Relaxed structures from a DFT study of Os on Rh's site at the 1/2⟨110⟩ edge dislocation in Rh (Fm-3m)

They can include metastable forms and reference structures, such as a clean host or a free molecule. Learned potentials proposed many of the starting structures, and made any amorphous part.

The defect in the dipole's cell (OsRh743), relaxed in PBEsol with the first 502 atoms held:
744
Lattice="41.6992 0 0 0.0692 26.1953 2.3156 0 0 9.2623" pbc="T T T"
Rh 16.78 1.034 0.742
Rh 36.153 1.019 0.745
Rh 14 1.176 0.719
Rh 11.214 1.309 0.691
Rh 22.491 7.32 0.716
Rh 25.157 7.276 0.715
Rh 27.825 7.275 0.715
Rh 30.493 7.317 0.715
Rh 19.832 7.403 0.717
Rh 33.156 7.396 0.716
Rh 17.188 7.516 0.725
Rh 35.806 7.503 0.72
Rh 38.43 7.634 0.739
Rh 25.084 0.738 0.801
Rh 27.861 0.737 0.801
Rh 22.314 0.795 0.788
Rh 30.628 0.792 0.788
Rh 19.55 0.901 0.766
Rh 33.389 0.894 0.767
Rh 14.578 7.658 0.751
Rh 12.017 7.824 0.811
Rh 41.007 7.792 0.788
Rh 1.848 7.905 0.868
Rh 4.384 7.889 0.949
Rh 9.481 7.899 0.9
Rh 6.939 7.875 0.963
Rh 7.033 3.547 1.344
Rh 12.718 3.399 1.441
Rh 1.308 3.503 1.411
Rh 9.903 3.521 1.391
Rh 4.162 3.551 1.354
Rh 23.942 16.073 1.432
Rh 26.51 16.068 1.42
Rh 29.078 16.066 1.433
Rh 23.738 2.932 1.529
Rh 26.478 2.904 1.532
Rh 29.216 2.93 1.529
Rh 20.998 3.008 1.517
Rh 31.953 3.004 1.519
Rh 18.252 3.119 1.499
Rh 34.696 3.109 1.502
Rh 37.447 3.234 1.481
Rh 15.493 3.253 1.474
Rh 40.213 3.371 1.452
Rh 21.224 9.548 1.485
Rh 23.859 9.484 1.477
Rh 26.498 9.463 1.474
Rh 29.138 9.481 1.477
Rh 31.776 9.541 1.483
Rh 18.597 9.649 1.496
Rh 34.407 9.638 1.492
Rh 15.987 9.783 1.515
Rh 37.022 9.764 1.509
Rh 13.395 9.936 1.548
Rh 21.361 16.123 1.467
Rh 31.661 16.115 1.47
Rh 34.248 16.243 1.51
Rh 18.775 16.253 1.508
Rh 16.181 16.405 1.539
Rh 10.809 10.058 1.59
Rh 13.569 16.535 1.557
Rh 5.607 5.671 1.94
Rh 2.731 5.662 2.002
Rh 8.459 5.662 1.965
Rh 11.401 5.601 2.108
Rh 25.235 18.293 2.093
Rh 27.79 18.286 2.097
Rh 16.992 5.339 2.244
Rh 35.967 5.327 2.25
Rh 14.24 5.472 2.208
Rh 38.702 5.452 2.223
Rh 41.498 5.583 2.156
Rh 22.575 11.704 2.241
Rh 25.194 11.664 2.229
Rh 27.812 11.662 2.229
Rh 30.432 11.698 2.241
Rh 22.695 18.273 2.163
Rh 30.329 18.262 2.172
Rh 20.159 18.365 2.249
Rh 22.426 5.138 2.272
Rh 25.132 5.09 2.277
Rh 27.836 5.09 2.277
Rh 30.541 5.136 2.273
Rh 19.714 5.225 2.262
Rh 33.25 5.219 2.264
Rh 19.958 11.789 2.258
Rh 33.052 11.78 2.257
Rh 17.351 11.916 2.278
Rh 35.662 11.901 2.276
Rh 14.754 12.065 2.305
Rh 12.157 12.201 2.336
Rh 32.866 18.359 2.256
Rh 17.592 18.531 2.305
Rh 14.976 18.669 2.328
Rh 18.145 25.012 2.33
Rh 34.92 25 2.33
Rh 15.367 25.154 2.306
Rh 12.598 25.284 2.283
Rh 23.721 24.787 2.385
Rh 26.539 24.764 2.396
Rh 29.353 24.784 2.384
Rh 20.931 24.876 2.357
Rh 32.139 24.871 2.355
Rh 15.391 1.105 3.046
Rh 37.538 1.086 3.05
Rh 12.607 1.247 3.021
Rh 9.82 1.358 2.991
Rh 23.824 7.293 3.031
Rh 26.491 7.27 3.03
Rh 29.16 7.291 3.031
Rh 21.16 7.357 3.032
Rh 31.826 7.352 3.031
Rh 34.484 7.447 3.033
Rh 18.507 7.456 3.035
Rh 15.878 7.583 3.05
Rh 37.122 7.566 3.042
Rh 21.312 13.932 3.018
Rh 23.912 13.874 2.99
Rh 26.507 13.86 2.98
Rh 29.102 13.869 2.991
Rh 31.704 13.924 3.019
Rh 34.305 14.039 3.05
Rh 26.473 0.73 3.118
Rh 20.932 0.843 3.093
Rh 23.698 0.76 3.112
Rh 29.246 0.758 3.112
Rh 32.009 0.839 3.093
Rh 18.166 0.966 3.069
Rh 34.77 0.955 3.071
Rh 13.291 7.742 3.093
Rh 39.725 7.71 3.074
Rh 0.58 7.864 3.14
Rh 18.713 14.05 3.051
Rh 16.117 14.2 3.079
Rh 13.514 14.338 3.102
Rh 16.527 20.783 3.133
Rh 13.798 20.905 3.111
Rh 3.115 7.908 3.229
Rh 10.748 7.88 3.169
Rh 19.302 20.645 3.183
Rh 33.753 20.635 3.176
Rh 5.66 7.875 3.282
Rh 8.213 7.888 3.255
Rh 22.202 20.537 3.324
Rh 30.872 20.53 3.307
Rh 25.11 20.503 3.421
Rh 27.954 20.499 3.417
Rh 2.727 3.541 3.696
Rh 5.598 3.55 3.658
Rh 8.47 3.543 3.677
Rh 11.318 3.47 3.736
Rh 25.227 16.07 3.738
Rh 27.792 16.065 3.739
Rh 25.108 2.911 3.847
Rh 27.847 2.91 3.847
Rh 22.369 2.965 3.84
Rh 30.584 2.962 3.841
Rh 19.627 3.06 3.824
Rh 33.324 3.054 3.827
Rh 16.875 3.184 3.803
Rh 36.07 3.17 3.808
Rh 14.108 3.325 3.774
Rh 38.828 3.302 3.783
Rh 41.604 3.441 3.75
Rh 22.541 9.511 3.796
Rh 25.179 9.468 3.791
Rh 27.818 9.467 3.79
Rh 30.457 9.506 3.795
Rh 19.909 9.594 3.805
Rh 33.093 9.586 3.803
Rh 17.29 9.713 3.82
Rh 35.717 9.698 3.815
Rh 38.323 9.835 3.837
Rh 14.689 9.859 3.846
Rh 22.653 16.088 3.763
Rh 30.368 16.08 3.765
Rh 20.069 16.18 3.804
Rh 32.954 16.171 3.806
Rh 17.48 16.331 3.841
Rh 12.102 10.006 3.884
Rh 9.517 10.087 3.924
Rh 14.877 16.474 3.865
Rh 20.824 22.717 3.941
Rh 32.239 22.713 3.938
Rh 18.038 22.864 3.904
Rh 15.274 23.003 3.876
Rh 23.664 22.631 3.999
Rh 26.537 22.621 4.026
Rh 29.408 22.625 3.994
Rh 9.921 5.642 4.338
Rh 4.181 5.672 4.271
Rh 7.027 5.668 4.258
Rh 1.252 5.631 4.398
Rh 23.962 18.278 4.437
Rh 26.513 18.297 4.4
Rh 29.061 18.266 4.444
Rh 15.623 5.404 4.545
Rh 12.839 5.542 4.488
Rh 40.089 5.519 4.515
Rh 26.503 11.659 4.543
Rh 21.428 18.301 4.524
Rh 31.596 18.293 4.532
Rh 23.779 5.109 4.591
Rh 26.484 5.084 4.593
Rh 29.188 5.107 4.591
Rh 21.071 5.178 4.583
Rh 31.895 5.173 4.585
Rh 18.355 5.279 4.57
Rh 34.607 5.27 4.573
Rh 37.33 5.388 4.554
Rh 21.266 11.741 4.565
Rh 23.885 11.679 4.55
Rh 29.122 11.675 4.55
Rh 31.743 11.733 4.564
Rh 18.653 11.848 4.583
Rh 34.359 11.836 4.581
Rh 16.052 11.989 4.606
Rh 13.456 12.138 4.636
Rh 18.882 18.449 4.597
Rh 16.289 18.604 4.635
Rh 16.755 25.083 4.633
Rh 13.981 25.221 4.61
Rh 22.324 24.823 4.688
Rh 25.126 24.769 4.709
Rh 27.951 24.767 4.708
Rh 30.748 24.82 4.686
Rh 19.538 24.941 4.658
Rh 33.53 24.933 4.658
Rh 11.214 1.309 5.322
Rh 22.491 7.32 5.347
Rh 25.157 7.276 5.346
Rh 27.825 7.275 5.346
Rh 30.493 7.317 5.347
Rh 19.832 7.403 5.348
Rh 33.156 7.396 5.347
Rh 22.613 13.896 5.318
Rh 25.21 13.864 5.298
Rh 27.803 13.86 5.298
Rh 30.403 13.889 5.319
Rh 20.012 13.984 5.35
Rh 25.084 0.738 5.432
Rh 27.861 0.737 5.432
Rh 22.314 0.795 5.419
Rh 30.628 0.792 5.419
Rh 19.55 0.901 5.397
Rh 33.389 0.894 5.398
Rh 16.78 1.034 5.373
Rh 36.153 1.019 5.376
Rh 14 1.176 5.35
Rh 17.188 7.516 5.356
Rh 35.806 7.503 5.351
Rh 38.43 7.634 5.37
Rh 14.578 7.658 5.382
Rh 12.017 7.824 5.443
Rh 41.007 7.792 5.419
Rh 33.005 13.975 5.351
Rh 17.415 14.124 5.381
Rh 14.817 14.272 5.407
Rh 15.16 20.847 5.436
Rh 1.848 7.905 5.5
Rh 9.481 7.899 5.531
Rh 32.336 20.574 5.542
Rh 17.906 20.715 5.468
Rh 4.384 7.889 5.58
Rh 6.939 7.875 5.594
Rh 20.728 20.582 5.555
Rh 23.672 20.511 5.707
Rh 26.531 20.5 5.743
Rh 29.397 20.505 5.696
Rh 1.308 3.503 6.042
Rh 7.033 3.547 5.975
Rh 9.903 3.521 6.022
Rh 4.162 3.551 5.985
Rh 20.998 3.008 6.148
Rh 18.252 3.119 6.13
Rh 34.696 3.109 6.133
Rh 37.447 3.234 6.112
Rh 15.493 3.252 6.105
Rh 12.718 3.399 6.072
Rh 40.213 3.371 6.083
Rh 21.224 9.548 6.116
Rh 23.859 9.484 6.108
Rh 26.498 9.463 6.105
Rh 29.138 9.481 6.108
Rh 31.776 9.541 6.114
Rh 18.597 9.649 6.127
Rh 34.407 9.638 6.123
Rh 15.987 9.783 6.147
Rh 37.022 9.764 6.14
Rh 21.361 16.123 6.098
Rh 23.942 16.073 6.063
Rh 26.51 16.068 6.051
Rh 29.078 16.066 6.064
Rh 31.661 16.115 6.101
Rh 34.248 16.243 6.141
Rh 18.775 16.253 6.139
Rh 23.738 2.932 6.16
Rh 26.478 2.904 6.163
Rh 29.216 2.93 6.161
Rh 31.953 3.004 6.15
Rh 13.395 9.936 6.179
Rh 10.809 10.058 6.221
Rh 16.181 16.405 6.17
Rh 13.569 16.535 6.188
Rh 19.427 22.79 6.237
Rh 33.633 22.782 6.235
Rh 16.654 22.935 6.205
Rh 13.897 23.066 6.181
Rh 25.101 22.624 6.336
Rh 27.972 22.62 6.333
Rh 22.235 22.659 6.284
Rh 30.832 22.655 6.279
Rh 2.731 5.662 6.633
Rh 5.607 5.671 6.571
Rh 8.459 5.662 6.597
Rh 11.401 5.601 6.739
Rh 25.235 18.293 6.724
Rh 27.79 18.286 6.728
Rh 14.24 5.472 6.839
Rh 41.498 5.583 6.787
Rh 22.695 18.273 6.794
Rh 30.329 18.262 6.803
Rh 22.426 5.138 6.903
Rh 25.132 5.09 6.908
Rh 27.836 5.09 6.908
Rh 30.541 5.136 6.904
Rh 19.714 5.225 6.893
Rh 33.25 5.219 6.895
Rh 16.992 5.339 6.875
Rh 35.967 5.327 6.881
Rh 38.702 5.452 6.854
Rh 22.575 11.704 6.872
Rh 25.194 11.664 6.86
Rh 27.812 11.662 6.861
Rh 30.432 11.698 6.872
Rh 19.958 11.789 6.889
Rh 33.052 11.78 6.888
Rh 17.351 11.916 6.909
Rh 35.662 11.901 6.907
Rh 14.754 12.065 6.936
Rh 20.159 18.365 6.88
Rh 32.866 18.359 6.887
Rh 17.592 18.531 6.936
Rh 15.367 25.154 6.937
Rh 12.598 25.284 6.914
Rh 12.157 12.201 6.967
Rh 14.976 18.669 6.959
Rh 23.721 24.787 7.016
Rh 26.539 24.764 7.027
Rh 29.353 24.784 7.015
Rh 20.931 24.876 6.988
Rh 32.139 24.871 6.986
Rh 18.145 25.012 6.961
Rh 34.92 25 6.961
Rh 9.82 1.358 7.622
Rh 21.312 13.932 7.649
Rh 23.912 13.874 7.621
Rh 26.507 13.86 7.611
Rh 29.102 13.869 7.622
Rh 31.704 13.924 7.65
Rh 26.473 0.73 7.749
Rh 20.932 0.843 7.724
Rh 23.698 0.76 7.743
Rh 29.246 0.758 7.742
Rh 32.009 0.839 7.724
Rh 18.166 0.966 7.7
Rh 34.77 0.955 7.702
Rh 15.391 1.105 7.677
Rh 37.538 1.086 7.681
Rh 12.607 1.247 7.652
Rh 23.824 7.293 7.662
Rh 26.491 7.27 7.661
Rh 29.16 7.291 7.662
Rh 21.16 7.357 7.663
Rh 31.826 7.352 7.662
Rh 34.484 7.447 7.663
Rh 18.507 7.456 7.666
Rh 15.878 7.583 7.681
Rh 37.122 7.566 7.673
Rh 13.291 7.742 7.723
Rh 39.725 7.71 7.705
Rh 34.305 14.039 7.682
Rh 18.713 14.05 7.682
Rh 16.117 14.2 7.711
Rh 13.514 14.338 7.733
Rh 13.798 20.905 7.742
Rh 0.58 7.864 7.771
Rh 10.748 7.88 7.8
Rh 19.302 20.645 7.814
Rh 33.753 20.635 7.808
Rh 16.527 20.783 7.764
Rh 3.115 7.909 7.86
Rh 5.66 7.875 7.913
Rh 8.213 7.888 7.885
Rh 30.872 20.53 7.938
Rh 22.202 20.537 7.955
Rh 27.955 20.499 8.048
Rh 25.11 20.503 8.052
Rh 2.727 3.541 8.327
Rh 5.598 3.55 8.288
Rh 8.47 3.543 8.308
Rh 16.874 3.183 8.434
Rh 36.07 3.17 8.439
Rh 14.108 3.325 8.405
Rh 38.828 3.302 8.414
Rh 41.604 3.441 8.381
Rh 11.318 3.469 8.366
Rh 22.541 9.511 8.427
Rh 25.179 9.468 8.421
Rh 27.818 9.467 8.421
Rh 30.457 9.506 8.426
Rh 19.909 9.594 8.436
Rh 33.093 9.586 8.434
Rh 35.717 9.698 8.446
Rh 22.653 16.088 8.394
Rh 25.227 16.07 8.369
Rh 27.792 16.065 8.37
Rh 30.368 16.08 8.396
Rh 20.069 16.18 8.434
Rh 32.954 16.171 8.437
Rh 25.108 2.911 8.478
Rh 27.847 2.91 8.478
Rh 22.369 2.965 8.471
Rh 30.584 2.962 8.472
Rh 19.627 3.06 8.455
Rh 33.324 3.054 8.457
Rh 17.29 9.713 8.451
Rh 38.323 9.835 8.468
Rh 14.689 9.859 8.477
Rh 12.102 10.006 8.515
Rh 17.48 16.331 8.471
Rh 14.877 16.474 8.496
Rh 18.038 22.864 8.535
Rh 15.274 23.003 8.507
Rh 9.517 10.087 8.555
Rh 23.664 22.631 8.631
Rh 29.408 22.625 8.625
Rh 20.824 22.717 8.572
Rh 32.239 22.713 8.569
Rh 26.537 22.621 8.657
Rh 4.181 5.672 8.902
Rh 7.027 5.668 8.889
Rh 1.251 5.631 9.029
Rh 9.921 5.642 8.969
Rh 26.513 18.297 9.031
Rh 12.839 5.542 9.119
Rh 40.089 5.519 9.145
Rh 23.962 18.278 9.068
Rh 29.061 18.266 9.075
Rh 23.779 5.109 9.221
Rh 26.484 5.084 9.224
Rh 29.188 5.107 9.222
Rh 21.071 5.178 9.214
Rh 31.895 5.173 9.216
Rh 18.355 5.279 9.201
Rh 34.607 5.27 9.204
Rh 15.623 5.404 9.176
Rh 37.33 5.388 9.185
Rh 21.266 11.741 9.196
Rh 23.885 11.679 9.181
Rh 26.503 11.659 9.174
Rh 29.122 11.675 9.181
Rh 31.743 11.733 9.195
Rh 18.653 11.848 9.214
Rh 34.359 11.836 9.212
Rh 16.052 11.989 9.237
Rh 21.428 18.301 9.155
Rh 31.596 18.293 9.163
Rh 18.882 18.449 9.228
Rh 13.981 25.221 9.241
Rh 13.456 12.138 9.266
Rh 16.289 18.604 9.266
Rh 22.324 24.823 9.319
Rh 25.126 24.769 9.34
Rh 27.95 24.767 9.339
Rh 30.748 24.82 9.317
Rh 19.538 24.941 9.289
Rh 33.53 24.933 9.288
Rh 16.755 25.083 9.264
Rh 22.613 13.896 9.949
Rh 25.21 13.864 9.928
Rh 27.803 13.861 9.929
Rh 30.403 13.889 9.95
Rh 20.012 13.984 9.981
Rh 33.005 13.975 9.982
Rh 17.415 14.124 10.012
Rh 14.817 14.272 10.038
Rh 17.906 20.715 10.099
Rh 15.16 20.847 10.066
Rh 20.728 20.582 10.186
Rh 32.336 20.574 10.173
Rh 23.673 20.511 10.338
Rh 29.397 20.505 10.327
Rh 26.531 20.5 10.374
Rh 16.654 22.935 10.836
Rh 13.897 23.066 10.812
Rh 22.235 22.659 10.915
Rh 30.833 22.655 10.91
Rh 19.427 22.79 10.867
Rh 33.633 22.782 10.866
Rh 25.101 22.624 10.966
Rh 27.972 22.619 10.964
Rh 38.925 1.153 0.724
Rh 0.006 1.285 0.7
Rh 2.791 1.379 0.671
Rh 5.601 1.407 0.656
Rh 8.422 1.389 0.664
Rh 39.621 9.911 1.538
Rh 36.845 16.389 1.54
Rh 0.509 10.042 1.577
Rh 3.093 10.103 1.614
Rh 5.663 10.101 1.632
Rh 8.229 10.1 1.623
Rh 39.459 16.519 1.558
Rh 0.389 16.619 1.568
Rh 10.94 16.633 1.567
Rh 3.025 16.679 1.565
Rh 5.664 16.708 1.578
Rh 8.303 16.691 1.575
Rh 7.062 25.435 2.25
Rh 38.262 12.042 2.299
Rh 40.86 12.178 2.328
Rh 35.437 18.519 2.308
Rh 38.056 18.652 2.33
Rh 1.674 18.845 2.35
Rh 12.331 18.779 2.333
Rh 40.704 18.762 2.339
Rh 7.002 18.896 2.34
Rh 9.67 18.857 2.335
Rh 37.693 25.135 2.309
Rh 40.459 25.262 2.287
Rh 1.52 25.368 2.266
Rh 4.286 25.429 2.251
Rh 9.834 25.385 2.261
Rh 1.765 12.273 2.361
Rh 4.365 12.308 2.384
Rh 6.96 12.305 2.386
Rh 9.556 12.281 2.368
Rh 4.326 18.891 2.35
Rh 40.315 1.221 3.028
Rh 1.398 1.339 3.001
Rh 4.191 1.401 2.977
Rh 7.014 1.404 2.972
Rh 36.903 14.182 3.077
Rh 39.507 14.319 3.098
Rh 0.419 14.419 3.114
Rh 10.9 14.44 3.119
Rh 3.044 14.493 3.132
Rh 5.666 14.504 3.138
Rh 8.281 14.496 3.134
Rh 36.52 20.767 3.131
Rh 39.245 20.886 3.112
Rh 0.253 20.99 3.095
Rh 2.967 21.042 3.102
Rh 11.084 21.003 3.098
Rh 5.677 21.09 3.085
Rh 8.375 21.066 3.092
Rh 35.544 16.317 3.842
Rh 1.568 23.197 3.843
Rh 9.782 23.215 3.842
Rh 4.302 23.253 3.836
Rh 7.042 23.262 3.836
Rh 40.915 9.982 3.872
Rh 1.802 10.084 3.913
Rh 4.379 10.106 3.942
Rh 6.945 10.1 3.947
Rh 38.149 16.456 3.866
Rh 12.257 16.588 3.878
Rh 40.773 16.572 3.879
Rh 1.713 16.67 3.89
Rh 4.34 16.714 3.894
Rh 6.983 16.704 3.892
Rh 9.623 16.667 3.887
Rh 35.019 22.852 3.903
Rh 37.778 22.985 3.878
Rh 12.523 23.124 3.856
Rh 40.527 23.104 3.859
Rh 36.964 11.97 4.602
Rh 39.562 12.115 4.629
Rh 34.147 18.441 4.602
Rh 36.74 18.588 4.638
Rh 13.654 18.728 4.647
Rh 39.371 18.71 4.649
Rh 36.308 25.068 4.635
Rh 39.077 25.2 4.614
Rh 0.14 25.319 4.591
Rh 11.216 25.34 4.587
Rh 2.901 25.403 4.572
Rh 5.673 25.439 4.564
Rh 8.449 25.417 4.569
Rh 0.464 12.235 4.66
Rh 10.856 12.248 4.668
Rh 3.066 12.3 4.69
Rh 5.662 12.31 4.704
Rh 8.256 12.299 4.695
Rh 0.35 18.809 4.651
Rh 11.003 18.823 4.65
Os 3 18.874 4.651
Rh 5.652 18.9 4.652
Rh 8.343 18.882 4.651
Rh 0.006 1.285 5.331
Rh 2.791 1.378 5.303
Rh 5.601 1.407 5.287
Rh 8.42 1.388 5.295
Rh 38.927 1.152 5.355
Rh 35.604 14.11 5.38
Rh 38.204 14.253 5.404
Rh 12.208 14.394 5.426
Rh 40.814 14.378 5.422
Rh 1.734 14.467 5.439
Rh 9.591 14.473 5.443
Rh 37.885 20.829 5.435
Rh 40.605 20.939 5.42
Rh 1.624 21.013 5.406
Rh 9.729 21.04 5.409
Rh 12.44 20.958 5.419
Rh 4.309 21.063 5.401
Rh 7.021 21.081 5.405
Rh 4.353 14.508 5.451
Rh 6.971 14.508 5.453
Rh 35.144 20.702 5.464
Rh 39.62 9.909 6.169
Rh 0.509 10.043 6.208
Rh 3.093 10.103 6.246
Rh 36.844 16.389 6.171
Rh 39.457 16.519 6.187
Rh 0.383 16.613 6.202
Rh 10.941 16.633 6.198
Rh 3.026 16.698 6.194
Rh 5.671 16.702 6.212
Rh 8.304 16.692 6.204
Rh 36.4 22.92 6.205
Rh 39.154 23.046 6.182
Rh 0.192 23.161 6.167
Rh 2.935 23.232 6.153
Rh 8.412 23.244 6.153
Rh 11.152 23.174 6.163
Rh 5.679 23.273 6.152
Rh 5.663 10.102 6.263
Rh 8.229 10.098 6.254
Rh 38.263 12.042 6.93
Rh 35.437 18.519 6.94
Rh 37.692 25.135 6.94
Rh 40.456 25.264 6.919
Rh 1.52 25.368 6.896
Rh 4.286 25.429 6.881
Rh 7.064 25.438 6.882
Rh 9.834 25.385 6.892
Rh 40.862 12.181 6.96
Rh 1.765 12.274 6.991
Rh 4.365 12.308 7.015
Rh 6.959 12.308 7.018
Rh 9.556 12.28 6.999
Rh 38.056 18.652 6.961
Rh 1.674 18.846 6.953
Rh 12.33 18.779 6.965
Rh 40.703 18.762 6.963
Rh 4.326 18.893 6.953
Rh 7.002 18.897 6.963
Rh 9.67 18.858 6.967
Rh 1.397 1.34 7.632
Rh 4.192 1.401 7.608
Rh 7.014 1.403 7.604
Rh 40.315 1.221 7.66
Rh 36.904 14.183 7.709
Rh 39.507 14.319 7.73
Rh 0.424 14.427 7.747
Rh 39.247 20.886 7.742
Rh 0.261 20.985 7.728
Rh 11.083 21.003 7.729
Rh 2.967 21.061 7.731
Rh 5.67 21.085 7.719
Rh 8.374 21.066 7.722
Rh 10.9 14.44 7.751
Rh 3.044 14.484 7.767
Rh 5.662 14.512 7.77
Rh 8.281 14.496 7.765
Rh 36.521 20.767 7.762
Rh 40.914 9.982 8.503
Rh 1.801 10.083 8.544
Rh 35.545 16.318 8.473
Rh 38.149 16.457 8.497
Rh 12.256 16.589 8.509
Rh 40.771 16.573 8.51
Rh 1.707 16.658 8.515
Rh 4.345 16.702 8.522
Rh 6.984 16.705 8.523
Rh 9.623 16.667 8.518
Rh 35.019 22.852 8.534
Rh 37.779 22.985 8.508
Rh 12.523 23.124 8.487
Rh 40.526 23.103 8.489
Rh 1.566 23.198 8.473
Rh 9.782 23.214 8.472
Rh 4.305 23.255 8.465
Rh 7.043 23.262 8.466
Rh 4.38 10.105 8.573
Rh 6.945 10.1 8.577
Rh 36.963 11.97 9.233
Rh 34.145 18.441 9.233
Rh 39.076 25.2 9.246
Rh 0.14 25.319 9.223
Rh 11.216 25.34 9.218
Rh 2.901 25.407 9.202
Rh 5.673 25.439 9.195
Rh 8.45 25.417 9.201
Rh 39.562 12.115 9.259
Rh 0.463 12.235 9.291
Rh 10.856 12.248 9.299
Rh 3.066 12.294 9.322
Rh 5.662 12.311 9.334
Rh 8.256 12.299 9.326
Rh 36.741 18.589 9.269
Rh 13.656 18.728 9.279
Rh 39.377 18.71 9.281
Rh 0.326 18.807 9.283
Rh 11.002 18.823 9.282
Rh 3 18.873 9.283
Rh 5.677 18.9 9.283
Rh 8.337 18.882 9.283
Rh 36.308 25.068 9.266
Rh 35.604 14.11 10.011
Rh 38.204 14.253 10.035
Rh 1.614 21.024 10.042
Rh 9.729 21.04 10.04
Rh 12.44 20.958 10.05
Rh 4.319 21.074 10.038
Rh 7.022 21.081 10.036
Rh 12.208 14.395 10.057
Rh 40.813 14.378 10.055
Rh 1.733 14.464 10.072
Rh 4.354 14.506 10.085
Rh 6.972 14.508 10.085
Rh 9.59 14.474 10.074
Rh 35.146 20.702 10.095
Rh 37.885 20.828 10.066
Rh 40.604 20.938 10.051
Rh 36.401 22.92 10.836
Rh 39.153 23.046 10.814
Rh 0.199 23.155 10.797
Rh 2.935 23.24 10.779
Rh 8.413 23.245 10.784
Rh 11.152 23.174 10.794
Rh 5.672 23.265 10.782
